Relaxed structures from a DFT study of these cases:
- an O vacancy with added H near the interface of amorphous HfO2 on amorphous Al2O3
- an O vacancy near the interface of amorphous HfO2 on amorphous Al2O3

They can include metastable forms and reference structures, such as a clean host or a free molecule. Learned potentials proposed many of the starting structures, and made any amorphous part.

A periodic cell (Al52HHf40O157, charge +2, net moment 1 μB), relaxed in r2SCAN:
250
Lattice="11 0 0 0 11 0 0 0 23.3476" pbc="T T T"
Al 3.319 7.177 0.047
O 0.769 4.53 0.159
Hf 0.069 6.572 0.247
Hf 1.206 9.517 0.342
Hf 4.71 2.305 0.449
O 2.438 0.184 0.537
O 9.685 3.111 0.525
O 3.767 5.473 0.557
O 7.113 7.27 0.636
Hf 8.188 1.864 0.812
Hf 4.531 10.005 0.985
Hf 8.084 8.953 1.085
O 1.733 7.627 1.229
O 10.065 8.243 1.151
O 4.43 7.832 1.357
O 8.588 10.995 1.46
O 7.514 5.007 1.6
O 0.988 1.953 1.668
Hf 5.421 5.836 1.811
O 6.323 9.819 1.817
O 5.092 3.771 1.95
O 4.436 1.149 2.018
O 10.235 5.684 2.038
Hf 0.084 3.779 2.139
O 0.887 9.899 2.353
O 7.1 1.794 2.646
Hf 2.331 0.712 2.73
O 3.451 9.936 2.676
O 1.689 4.421 3.002
Hf 2.974 7.998 3.115
Hf 10.751 8.297 3.115
O 8.479 9.065 3.163
Hf 7.381 10.9 3.347
Hf 8.479 5.311 3.352
O 4.021 6.306 3.415
O 9.552 3.511 3.526
O 6.633 6.529 3.459
Hf 5.27 2.625 3.65
O 1.266 7.141 3.766
O 3.451 1.808 4.109
O 9.495 7.013 4.178
O 7.061 4.004 4.298
O 1.22 0.863 4.407
O 8.95 0.56 4.482
O 4.47 4.216 4.579
Hf 2.578 5.161 4.565
Hf 7.534 8.001 4.73
O 6.38 9.788 4.756
Hf 8.375 2.516 4.992
O 3.261 8.493 5.025
O 10.828 9.139 4.962
O 6.427 1.596 5.161
Hf 10.742 0.098 5.446
Hf 5.765 5.621 5.37
O 1.847 3.54 5.545
O 7.828 6.047 5.583
O 5.812 7.598 5.864
Hf 2.579 1.612 6.015
O 4.138 0.247 6.139
O 10.305 2.071 6.149
O 10.139 5.123 6.102
O 1.414 6.077 6.13
Hf 10.623 7.207 6.064
Hf 4.679 9.291 6.073
O 8.597 8.651 6.252
O 3.892 5.719 6.591
O 4.243 2.755 6.75
O 1.394 0.017 6.803
O 8.174 3.207 6.844
Hf 0.688 4.164 7.058
Hf 5.635 1.302 7.183
O 6.34 5.013 7.242
Hf 8.437 5.155 7.366
O 0.983 8.227 7.355
O 9.89 10.674 7.416
O 7.705 0.881 7.516
Hf 7.916 9.889 7.596
Hf 2.601 6.997 7.707
O 5.881 10.184 7.726
O 1.644 2.446 7.83
O 9.644 6.946 7.82
O 3.762 8.702 7.93
Hf 9.431 1.825 8.02
Hf 4.68 4.254 8.017
Hf 0.633 9.982 8.339
O 10.065 3.845 8.426
O 1.738 5.25 8.463
O 5.967 2.75 8.746
O 4.02 0.972 8.767
O 4.316 5.876 9.337
O 0.01 0.881 9.385
O 8.245 5.568 9.418
O 8.404 9.3 9.389
Hf 4.321 10.11 9.469
O 3.573 3.406 9.584
Hf 2.103 1.726 9.673
O 2.11 10.429 9.687
Hf 9.393 7.338 9.816
O 0.039 8.624 9.89
O 8.826 2.132 9.955
O 2.384 7.226 10.018
O 5.801 8.61 10.026
Hf 2.549 5.085 10.303
Hf 9.297 4.071 10.406
O 5.859 0.154 10.504
O 1.287 3.568 10.537
Hf 5.198 2.206 10.554
Hf 4.504 7.338 10.77
O 10.382 5.886 10.916
Hf 7.245 9.735 11.078
O 3.497 1.37 11.232
O 3.592 9.099 11.235
Hf 10.142 0.966 11.289
Hf 1.468 8.988 11.328
O 8.332 7.853 11.456
O 5.064 3.841 11.685
O 8.268 0.311 11.846
O 1.11 1.427 11.786
O 10.127 3 11.978
O 3.387 5.94 12.134
O 5.918 6.628 12.125
O 10.918 10.136 12.058
Al 0.89 3.233 12.221
Al 10.671 6.168 12.631
H 6.477 3.032 12.718
O 0.982 7.45 12.722
Al 2.664 1.19 12.786
O 6.47 2.051 12.755
Al 5.134 5.178 12.768
Al 7.415 7.291 12.886
O 0.808 4.871 13.041
O 6.853 9.098 12.973
O 2.078 10.394 13.242
O 8.972 6.048 13.347
Al 8.12 1.298 13.386
O 2.25 2.922 13.392
Al 2.439 6.68 13.528
O 9.885 0.865 13.621
O 4.197 0.612 13.655
Al 0.308 10.688 13.837
O 6.552 4.5 13.875
O 3.451 8.098 13.998
Al 8.29 4.545 14.146
Al 5.577 1.457 14.24
O 8.623 2.825 14.285
Al 3.551 9.962 14.266
O 4.526 5.662 14.44
O 7.002 0.421 14.541
Al 6.812 9.643 14.65
Al 1.591 4.095 14.687
O 6.775 7.27 14.706
O 0.889 1.19 14.913
Al 10.26 2.146 14.925
Al 4.863 7.461 14.965
O 2.035 5.845 15.068
O 5.14 9.403 15.218
O 10.767 9.653 15.177
O 10.856 3.856 15.287
Al 5.487 4.459 15.312
O 5.265 2.673 15.518
O 8.186 9.17 15.66
O 8.407 5.202 15.84
O 3.107 10.8 15.798
Al 8.181 7.328 15.927
O 2.424 3.192 16.011
Al 2.21 1.334 16.063
O 9.978 7.078 16.124
O 9.638 1.224 16.301
Al 10.278 5.207 16.434
Al 9.297 10.414 16.376
Al 0.06 8.465 16.471
O 4.282 7.202 16.621
Al 2.353 6.276 16.82
O 5.889 4.873 16.979
O 1.634 7.935 17.135
Al 4.294 10.284 17.068
Al 5.559 2.299 17.306
O 0.759 5.527 17.34
O 7.279 2.846 17.434
Al 7.679 4.683 17.424
O 5.387 0.611 17.521
O 7.346 7.122 17.493
Al 8.569 1.665 17.605
O 10.358 9.688 17.619
O 8.034 10.997 17.633
O 2.556 1.535 17.762
Al 2.569 3.373 17.805
Al 5.583 7.543 17.785
O 9.597 4.41 17.938
O 3.215 5.143 17.927
O 5.481 9.251 17.956
O 2.925 10.069 18.235
O 4.441 3.129 18.47
Al 4.913 4.943 18.534
Al 6.757 10.318 18.629
Al 2.087 8.648 18.706
O 1.168 3.531 18.927
Al 0.198 5.05 19.023
O 7.646 5.148 19.147
O 9.193 2.071 19.171
O 5.311 6.57 19.192
Al 10.681 10.377 19.235
Al 2.674 0.51 19.292
Al 7.99 7.025 19.3
O 0.842 0.647 19.534
O 9.71 6.954 19.508
O 7.566 8.907 19.467
Al 8.845 3.858 19.637
O 0.672 9.004 19.693
O 1.118 6.279 19.966
O 3.064 7.93 19.953
O 6.697 0.452 20.1
Al 0.969 2.314 20.201
O 2.726 2.003 20.317
O 5.349 4.447 20.319
O 9.444 10.774 20.398
Al 8.273 1.279 20.542
Al 3.959 3.212 20.453
Al 10.994 7.577 20.474
O 10.306 4.258 20.552
O 3.785 10.661 20.553
Al 2.69 6.332 20.801
O 7.843 3.048 20.873
Al 5.735 6.121 21.015
O 7.261 7.036 21.022
O 2.971 4.554 21.142
Al 7.243 8.785 21.194
Al 3.982 8.903 21.159
Al 5.293 0.325 21.279
O 5.071 2.257 21.456
O 5.655 9.405 21.573
Al 6.397 3.51 21.666
O 4.327 6.988 21.738
O 0.476 2.43 21.917
Al 9.557 10.644 22.148
O 0.089 8.115 22.182
O 8.503 1.037 22.317
Al 10.398 3.893 22.363
O 6.411 5.126 22.436
O 8.393 9.329 22.438
O 1.95 6.379 22.454
O 9.466 5.566 22.724
O 3.122 8.978 22.803
Al 2.521 4.584 22.926
O 0.101 10.975 22.888
O 5.198 0.412 23.058
O 2.84 2.82 23.24
Al 1.359 1.569 23.276
O 6.641 2.749 23.316
Al 7.806 5.76 23.337

A periodic cell (Al52HHf40O157, charge +2, net moment 1 μB), relaxed in r2SCAN:
250
Lattice="11 0 0 0 11 0 0 0 23.3476" pbc="T T T"
Al 3.328 7.167 0.034
O 0.774 4.517 0.15
Hf 0.086 6.559 0.24
Hf 1.217 9.496 0.341
Hf 4.713 2.307 0.442
O 2.451 0.167 0.547
O 9.691 3.1 0.524
O 3.783 5.459 0.544
O 7.133 7.254 0.652
Hf 8.195 1.853 0.813
Hf 4.546 9.998 0.969
Hf 8.105 8.938 1.084
O 1.769 7.61 1.196
O 10.096 8.241 1.153
O 4.447 7.831 1.338
O 8.611 10.984 1.474
O 7.532 4.986 1.597
O 0.989 1.926 1.667
Hf 5.428 5.822 1.804
O 6.343 9.814 1.794
O 5.112 3.761 1.942
O 4.449 1.155 2.012
O 10.248 5.675 2.04
Hf 0.092 3.758 2.125
O 0.94 9.847 2.371
Hf 2.352 0.696 2.729
O 7.123 1.78 2.665
O 3.503 9.939 2.691
O 1.725 4.39 2.937
Hf 2.985 8.006 3.09
Hf 10.763 8.25 3.125
O 8.478 9.031 3.163
Hf 8.491 5.289 3.343
Hf 7.406 10.876 3.337
O 4.027 6.306 3.374
O 9.575 3.497 3.536
O 6.646 6.49 3.478
Hf 5.292 2.606 3.642
O 1.297 7.103 3.691
O 3.487 1.774 4.118
O 9.492 6.984 4.194
O 7.093 3.993 4.322
O 1.234 0.852 4.401
O 8.953 0.532 4.497
O 4.501 4.208 4.536
Hf 2.599 5.158 4.49
Hf 7.518 7.972 4.731
O 6.374 9.769 4.733
Hf 8.396 2.499 5.004
O 3.249 8.457 5.034
O 10.849 9.109 4.96
O 6.437 1.599 5.198
Hf 10.763 0.073 5.442
Hf 5.778 5.581 5.412
O 1.874 3.524 5.478
O 7.818 6.047 5.655
O 5.785 7.581 5.854
Hf 2.592 1.62 6.014
O 1.41 6.086 6.024
Hf 4.68 9.303 6.042
O 10.3 2.048 6.136
Hf 10.555 7.225 6.12
O 4.144 0.264 6.184
O 10.12 5.146 6.153
O 8.614 8.645 6.231
O 3.88 5.652 6.519
O 1.395 0.039 6.804
O 4.267 2.785 6.781
O 8.179 3.193 6.867
Hf 0.731 4.194 6.972
Hf 5.652 1.324 7.202
O 6.318 5.042 7.338
Hf 8.415 5.125 7.424
O 0.947 8.203 7.365
O 9.899 10.652 7.417
O 7.707 0.864 7.587
Hf 2.65 6.964 7.561
Hf 7.92 9.867 7.598
O 5.887 10.166 7.691
O 1.719 2.498 7.832
O 9.547 6.951 7.873
O 3.715 8.724 7.88
Hf 9.458 1.778 8.023
Hf 4.649 4.255 8.101
O 10.199 3.775 8.333
O 1.576 5.388 8.409
Hf 0.662 9.973 8.354
O 4.054 1.024 8.839
O 5.95 2.772 8.801
O 4.093 6.052 9.15
O 0.014 0.888 9.376
O 8.386 9.269 9.386
Hf 4.327 10.075 9.418
O 8.416 5.396 9.537
Hf 2.123 1.75 9.682
O 3.529 3.529 9.737
O 2.134 10.481 9.666
O 8.902 2.255 9.938
Hf 9.438 7.38 9.859
O 0.022 8.685 9.911
O 5.757 8.598 10.036
Hf 9.791 4.082 10.256
Hf 2.406 5.242 10.266
O 2.268 7.318 10.305
O 5.891 0.135 10.428
O 1.018 3.675 10.466
Hf 5.255 2.077 10.585
Hf 4.377 7.346 10.846
O 10.526 5.997 10.947
Hf 7.215 9.686 11.068
O 3.627 9.223 11.216
Hf 10.138 0.972 11.301
O 3.513 1.449 11.281
Hf 1.513 9.008 11.391
O 8.315 7.827 11.468
O 1.137 1.49 11.735
O 5.36 3.941 11.678
O 8.268 0.3 11.76
O 10.106 3.008 12.019
O 10.909 10.175 12.068
Al 0.889 3.278 12.224
H 6.052 3.462 12.225
O 3.374 5.836 12.237
O 5.877 6.684 12.163
O 6.407 1.982 12.615
Al 10.666 6.214 12.695
Al 2.643 1.22 12.811
Al 5.086 5.272 12.843
Al 7.387 7.306 12.917
O 0.949 7.5 12.851
O 6.87 9.121 12.996
O 0.759 4.883 13.089
O 2.062 10.409 13.237
Al 8.032 1.34 13.285
O 8.933 6.012 13.32
O 2.242 2.96 13.388
O 9.828 0.88 13.593
Al 2.426 6.695 13.565
O 4.153 0.652 13.7
Al 0.268 10.704 13.835
O 6.53 4.568 13.902
O 3.457 8.119 14.006
Al 5.583 1.526 14.137
O 8.577 2.849 14.236
Al 8.255 4.564 14.2
Al 3.533 9.99 14.276
O 6.99 0.477 14.536
O 4.514 5.704 14.52
Al 1.554 4.109 14.702
O 6.77 7.286 14.734
Al 6.803 9.714 14.659
O 0.862 1.209 14.873
Al 10.201 2.163 14.885
Al 4.859 7.5 15.004
O 2.02 5.849 15.095
O 5.133 9.44 15.24
O 10.738 9.678 15.182
O 10.816 3.86 15.303
Al 5.486 4.482 15.34
O 5.265 2.7 15.493
O 8.16 9.205 15.678
O 3.056 10.782 15.812
O 8.396 5.212 15.873
O 2.39 3.189 16.01
Al 8.16 7.373 15.956
Al 2.176 1.331 16.054
O 9.956 7.097 16.121
O 9.622 1.249 16.287
Al 10.258 5.214 16.448
Al 9.29 10.441 16.375
Al 0.046 8.481 16.467
O 4.267 7.247 16.658
Al 2.332 6.282 16.834
O 5.887 4.894 17.003
O 1.614 7.943 17.136
Al 4.295 10.283 17.053
Al 5.551 2.3 17.276
O 0.739 5.536 17.35
O 7.268 2.858 17.44
O 5.375 0.618 17.517
Al 7.669 4.691 17.451
O 7.338 7.138 17.52
O 8.036 0.017 17.646
Al 8.565 1.685 17.604
O 10.35 9.704 17.619
O 2.54 1.532 17.753
Al 2.561 3.368 17.8
Al 5.575 7.558 17.816
O 3.204 5.145 17.926
O 9.59 4.413 17.956
O 5.484 9.267 17.975
O 2.934 10.066 18.237
O 4.432 3.13 18.458
Al 4.899 4.945 18.537
Al 6.761 10.329 18.636
Al 2.088 8.652 18.701
O 1.167 3.529 18.93
Al 0.196 5.046 19.029
O 9.192 2.077 19.174
O 7.65 5.157 19.173
O 5.299 6.568 19.209
Al 10.682 10.38 19.233
Al 2.68 0.507 19.282
Al 7.995 7.034 19.315
O 0.847 0.643 19.535
O 9.713 6.96 19.517
O 7.571 8.916 19.48
Al 8.85 3.861 19.648
O 0.673 9.006 19.69
O 1.121 6.277 19.963
O 3.063 7.929 19.95
O 6.702 0.456 20.11
Al 0.977 2.308 20.199
O 2.734 1.997 20.311
O 5.36 4.437 20.316
Al 3.968 3.205 20.44
O 9.452 10.778 20.402
Al 8.281 1.278 20.546
Al 0.004 7.577 20.473
O 10.312 4.26 20.559
O 3.792 10.66 20.551
Al 2.697 6.325 20.791
O 7.86 3.047 20.891
Al 5.74 6.114 21.015
O 7.261 7.041 21.034
O 2.98 4.546 21.131
Al 7.244 8.79 21.203
Al 3.985 8.903 21.152
Al 5.295 0.325 21.279
O 5.075 2.257 21.457
O 5.656 9.404 21.589
Al 6.403 3.505 21.666
O 4.331 6.983 21.734
O 0.479 2.416 21.915
Al 9.571 10.639 22.148
O 0.103 8.108 22.182
O 8.511 1.026 22.325
Al 10.404 3.882 22.359
O 6.415 5.12 22.44
O 1.957 6.36 22.443
O 8.407 9.323 22.441
O 9.475 5.559 22.727
O 3.126 8.975 22.793
Al 2.527 4.573 22.916
O 0.114 10.966 22.894
O 5.206 0.416 23.057
O 2.839 2.807 23.236
Al 1.363 1.55 23.274
O 6.651 2.74 23.317
Al 7.816 5.747 23.336

A periodic cell (Al52HHf40O157, net moment 1 μB), relaxed in r2SCAN:
250
Lattice="11 0 0 0 11 0 0 0 23.3476" pbc="T T T"
Al 7.779 5.738 0.01
Al 3.307 7.176 0.026
O 0.763 4.523 0.162
Hf 0.053 6.558 0.261
Hf 4.716 2.314 0.432
Hf 1.195 9.504 0.353
O 2.423 0.169 0.546
O 9.681 3.083 0.526
O 3.763 5.475 0.538
O 7.107 7.263 0.649
Hf 8.18 1.833 0.809
Hf 4.522 10.01 0.982
Hf 8.075 8.949 1.127
O 1.754 7.606 1.173
O 10.06 8.226 1.177
O 4.425 7.851 1.33
O 8.603 10.971 1.477
O 7.489 4.987 1.619
O 0.992 1.941 1.684
O 6.314 9.837 1.828
O 5.08 3.78 1.926
Hf 5.369 5.845 1.851
O 4.402 1.172 2
O 10.196 5.645 2.043
Hf 0.063 3.765 2.166
O 0.906 9.832 2.376
O 7.04 1.761 2.564
O 3.461 9.954 2.677
Hf 2.349 0.729 2.762
O 1.657 4.41 3.02
Hf 2.905 8.018 3.072
Hf 10.68 8.298 3.177
O 8.436 9.023 3.199
O 3.919 6.305 3.324
Hf 8.434 5.245 3.374
Hf 7.359 10.913 3.395
O 6.601 6.459 3.533
Hf 5.275 2.643 3.625
O 9.543 3.463 3.564
O 1.211 7.145 3.702
O 3.465 1.846 4.119
O 9.431 6.947 4.222
O 8.99 0.553 4.439
O 1.253 0.848 4.445
O 7.078 3.943 4.364
O 4.487 4.246 4.561
Hf 2.573 5.183 4.58
Hf 7.482 7.937 4.775
O 6.389 9.737 4.786
O 6.432 1.503 5.022
O 3.212 8.495 4.979
O 10.77 9.13 4.996
Hf 8.383 2.465 5.093
Hf 10.757 0.097 5.485
O 1.871 3.522 5.535
Hf 5.7 5.551 5.589
O 7.751 6.013 5.757
O 5.758 7.564 5.878
O 4.154 0.218 6.021
Hf 2.626 1.634 6.077
O 10.024 5.061 6.139
O 1.302 6.05 6.06
Hf 10.483 7.161 6.149
Hf 4.63 9.249 6.051
O 10.26 2.047 6.215
O 8.601 8.525 6.32
O 3.801 5.816 6.476
O 1.432 0.017 6.823
O 4.34 2.775 6.868
O 8.074 3.177 6.936
Hf 0.628 4.116 7.001
O 7.742 0.804 7.143
Hf 5.651 1.188 7.075
O 0.883 8.185 7.359
O 9.933 10.563 7.409
O 6.256 5.027 7.497
Hf 8.367 5.087 7.48
Hf 7.936 9.852 7.62
Hf 2.55 6.934 7.662
O 5.873 10.139 7.712
O 1.637 2.458 7.807
O 3.678 8.696 7.86
O 9.606 6.772 7.967
Hf 9.327 1.693 8.11
Hf 0.687 9.954 8.345
O 10.06 3.795 8.426
O 1.484 5.325 8.415
Hf 4.836 3.991 8.486
O 3.809 0.784 8.61
O 5.968 2.279 8.788
O 0.043 0.89 9.337
O 4.096 5.904 9.256
O 8.264 8.966 9.339
Hf 4.277 9.969 9.431
Hf 2.2 1.671 9.597
O 3.228 3.514 9.663
O 8.171 5.411 9.685
O 2.12 10.345 9.776
O 2.229 7.309 9.95
Hf 9.489 7.385 9.903
O 10.98 8.712 9.938
O 8.741 2.243 9.984
O 5.749 8.486 10.009
Hf 2.228 5.217 10.286
Hf 9.73 3.978 10.412
O 5.874 10.973 10.418
O 0.868 3.717 10.526
O 5.746 4.016 10.484
Hf 5.635 1.941 10.808
Hf 4.506 7.153 10.828
Al 6.999 5.04 11.044
O 10.507 5.946 10.985
Hf 7.255 9.588 11.053
Hf 10.159 0.782 11.229
O 3.748 1.524 11.216
O 3.628 8.968 11.257
Hf 1.532 8.899 11.384
O 1.282 1.413 11.591
O 8.476 7.869 11.599
O 8.242 0.226 11.805
H 8.21 4.238 11.803
O 6.262 6.457 11.8
O 10.145 2.717 12.01
O 3.239 5.95 12.002
O 10.97 10.108 12.105
Al 0.89 3.114 12.217
O 6.493 2.074 12.632
Al 2.773 1.195 12.695
Al 10.766 6.181 12.74
O 1.096 7.403 12.802
Al 7.446 7.235 12.972
O 6.757 9.034 12.963
O 0.694 4.714 13.075
O 2.123 10.455 13.208
Al 8.127 1.344 13.294
O 2.26 2.863 13.363
O 9.069 6.08 13.442
O 4.266 0.628 13.622
O 9.845 0.782 13.65
Al 2.775 6.596 13.627
O 6.682 4.686 13.844
Al 0.333 10.7 13.858
O 3.519 8.207 14.007
Al 5.635 1.575 14.129
O 8.665 2.841 14.238
Al 8.332 4.565 14.2
Al 3.579 10.024 14.253
O 7.024 0.488 14.49
O 4.392 5.911 14.469
Al 6.824 9.723 14.612
Al 1.538 4.074 14.669
O 6.79 7.305 14.746
O 0.855 1.21 14.912
Al 10.229 2.131 14.914
Al 5.45 4.642 15.029
Al 4.893 7.562 15.031
O 1.96 5.829 15.062
O 10.806 9.663 15.196
O 5.244 2.833 15.328
O 5.185 9.497 15.287
O 10.835 3.832 15.356
O 8.206 9.216 15.611
O 3.069 10.816 15.767
O 8.451 5.225 15.897
Al 2.199 1.351 16.04
O 2.413 3.201 15.988
Al 8.189 7.38 15.95
O 9.971 7.113 16.177
O 9.612 1.235 16.307
Al 9.317 10.436 16.347
Al 10.264 5.201 16.472
Al 0.065 8.482 16.482
O 4.303 7.367 16.696
Al 2.29 6.278 16.797
O 5.845 4.892 16.863
Al 4.351 10.339 16.991
Al 5.505 2.447 17.106
O 1.631 7.947 17.13
O 5.294 0.773 17.272
O 7.255 2.867 17.36
Al 7.602 4.672 17.367
O 0.74 5.544 17.363
O 7.343 7.214 17.517
Al 8.505 1.661 17.578
O 10.354 9.716 17.623
O 8.021 10.981 17.626
O 2.487 1.557 17.749
Al 2.553 3.396 17.779
Al 5.595 7.66 17.84
O 3.19 5.195 17.895
O 9.642 4.393 17.987
O 5.527 9.381 18.037
O 2.969 10.088 18.198
O 4.411 3.184 18.401
Al 4.896 5.001 18.437
Al 2.125 8.672 18.676
Al 6.887 10.262 18.723
O 1.193 3.555 18.956
Al 0.183 5.05 19.038
O 9.145 2.061 19.14
O 7.638 5.147 19.085
O 5.319 6.595 19.183
Al 10.701 10.389 19.236
Al 2.694 0.521 19.252
Al 8.008 6.997 19.298
O 9.725 6.921 19.527
O 7.649 8.878 19.539
O 0.863 0.647 19.56
Al 8.851 3.857 19.602
O 0.691 9.002 19.671
O 3.07 7.936 19.939
O 1.124 6.273 19.968
O 6.713 0.452 20.098
Al 1.014 2.319 20.21
O 2.767 2.006 20.291
O 5.373 4.449 20.267
Al 3.993 3.228 20.386
O 9.46 10.782 20.4
Al 8.282 1.292 20.541
Al 0.015 7.577 20.468
O 3.791 10.662 20.541
O 10.295 4.242 20.569
Al 2.698 6.327 20.784
O 7.863 3.062 20.87
Al 5.722 6.102 20.996
O 7.262 6.992 21.021
O 3.001 4.55 21.127
Al 3.982 8.909 21.147
Al 7.249 8.729 21.248
Al 5.293 0.33 21.262
O 5.084 2.262 21.42
Al 6.404 3.509 21.645
O 5.665 9.394 21.556
O 4.326 6.986 21.722
O 0.495 2.421 21.922
Al 9.549 10.625 22.149
O 0.075 8.105 22.183
O 8.486 1.013 22.311
Al 10.39 3.879 22.371
O 6.393 5.113 22.429
O 1.942 6.361 22.429
O 8.396 9.309 22.465
O 9.444 5.551 22.744
O 3.113 8.983 22.78
Al 2.517 4.582 22.909
O 0.082 10.961 22.905
O 5.187 0.413 23.041
O 2.84 2.817 23.236
Al 1.363 1.565 23.295
O 6.649 2.741 23.29
